Relaxed surfaces of KSb (P21/c)

Miller indices refer to the conventional cell with roughly a = 7.1 Å, b = 6.9 Å, c = 13.3 Å, beta = 115.0°. A slab's termination, or an adsorbate's site, needn't be the most stable one. Unless it was free, the lattice is the bulk crystal's, which may come from another functional.

A (100) slab (16 K and 16 Sb atoms), relaxed in r2SCAN+rVV10:
32
Lattice="6.9325 0 0 0 13.352 0 0 0 25.6588" pbc="T T F"
K 0.77 6.599 7.799
K 2.696 13.275 7.799
K 4.468 3.856 7.912
K 5.93 10.532 7.912
Sb 6.141 0.768 8.365
Sb 1.072 2.959 8.403
Sb 4.257 7.444 8.365
Sb 2.395 9.635 8.403
Sb 4.57 0.658 10.75
Sb 2.674 2.836 10.761
Sb 5.829 7.334 10.75
Sb 0.792 9.512 10.761
K 2.36 6.37 11.268
K 1.106 13.046 11.268
K 6.173 3.762 11.391
K 4.226 10.438 11.391
K 2.707 2.914 14.268
K 0.759 9.59 14.268
K 5.826 0.306 14.391
K 4.572 6.982 14.391
Sb 6.14 3.84 14.898
Sb 1.104 6.018 14.909
Sb 4.258 10.516 14.898
Sb 2.362 12.694 14.909
Sb 4.538 3.717 17.255
Sb 2.675 5.908 17.294
Sb 5.861 10.393 17.255
Sb 0.791 12.584 17.294
K 1.002 2.82 17.747
K 2.464 9.496 17.747
K 4.236 0.077 17.86
K 6.162 6.753 17.86

A (101) slab (24 K and 24 Sb atoms), relaxed in r2SCAN+rVV10:
48
Lattice="6.9325 0 0 0 17.6092 0 0 0 32.5272" pbc="T T F"
K 4.668 1.416 7.721
Sb 1.225 1.036 8.586
K 2.875 15.607 9.229
Sb 6.364 16.562 9.441
K 6.064 13.101 10.288
Sb 2.953 1.909 10.712
K 6.476 2.916 11.092
Sb 2.516 12.486 11.079
K 0.861 9.466 11.645
Sb 4.743 17.454 11.639
Sb 4.366 10.444 11.879
K 1.284 16.798 12.483
K 4.47 6.947 12.718
Sb 0.91 13.282 13.302
Sb 1.091 6.349 13.525
K 4.349 14.373 13.523
K 2.765 3.24 13.988
Sb 5.939 11.268 14.122
Sb 6.203 4.3 14.315
K 2.443 10.541 14.939
K 5.801 0.85 15.159
Sb 2.723 7.084 15.753
Sb 2.356 0.161 15.989
K 6.198 8.175 16.006
Sb 4.577 5.032 16.539
K 0.735 14.628 16.522
Sb 4.21 15.719 16.774
K 1.131 4.344 17.368
K 4.49 12.262 17.588
Sb 0.729 0.893 18.212
Sb 0.994 11.535 18.405
K 4.167 1.954 18.539
K 2.583 8.43 19.005
Sb 5.842 16.453 19.002
Sb 6.022 9.52 19.225
K 2.463 15.856 19.809
K 5.649 6.004 20.044
Sb 2.567 12.358 20.649
Sb 2.19 5.348 20.888
K 6.071 13.337 20.882
K 0.457 2.278 21.435
Sb 4.417 10.316 21.448
Sb 3.979 3.285 21.815
K 0.869 9.701 22.239
Sb 0.568 6.241 23.087
K 4.057 7.196 23.298
Sb 5.707 4.158 23.941
K 2.265 3.777 24.806

A (001) slab (8 K and 8 Sb atoms), relaxed in r2SCAN+rVV10:
16
Lattice="6.9325 0 0 0 7.1482 0 0 0 26.8732" pbc="T T F"
K 4.507 4.034 7.997
Sb 1.102 4.387 8.866
K 6.405 0.282 9.485
Sb 2.869 6.457 9.836
Sb 6.287 3.469 10.934
K 2.794 2.484 11.403
Sb 4.615 5.566 11.94
K 1.196 5.654 12.979
K 5.737 1.495 13.894
Sb 2.317 1.582 14.933
K 4.138 4.665 15.47
Sb 0.646 3.679 15.939
Sb 4.064 0.691 17.037
K 0.527 6.866 17.388
Sb 5.83 2.761 18.007
K 2.426 3.114 18.876

A (10-1) slab (16 K and 16 Sb atoms), relaxed in r2SCAN+rVV10:
32
Lattice="6.9325 0 0 0 12.1927 0 0 0 31.3191" pbc="T T F"
K 0.512 8.546 7.883
Sb 4.022 8.695 8.806
Sb 2.248 10.563 10.078
K 5.771 11.538 10.14
K 2.185 6.302 10.732
Sb 5.713 7.328 10.683
K 2.73 1.712 11.365
Sb 0.603 9.169 11.969
Sb 6.198 2.187 12.254
K 4.099 9.567 12.968
Sb 1.156 4.018 13.441
K 4.636 5.112 13.534
Sb 4.639 0.799 14.207
K 1.135 11.916 14.179
K 0.69 7.347 14.945
Sb 2.771 2.667 15.357
Sb 4.162 7.763 15.962
K 6.242 3.084 16.374
Sb 2.294 9.632 17.112
K 5.798 10.708 17.14
K 2.296 5.318 17.785
Sb 5.777 6.413 17.878
K 2.834 0.863 18.351
Sb 0.735 8.244 19.065
Sb 6.33 1.262 19.35
K 4.203 8.719 19.954
Sb 1.22 3.103 20.636
K 4.748 4.129 20.587
K 1.161 11.086 21.179
Sb 4.685 12.061 21.241
Sb 2.91 1.735 22.513
K 6.421 1.885 23.436
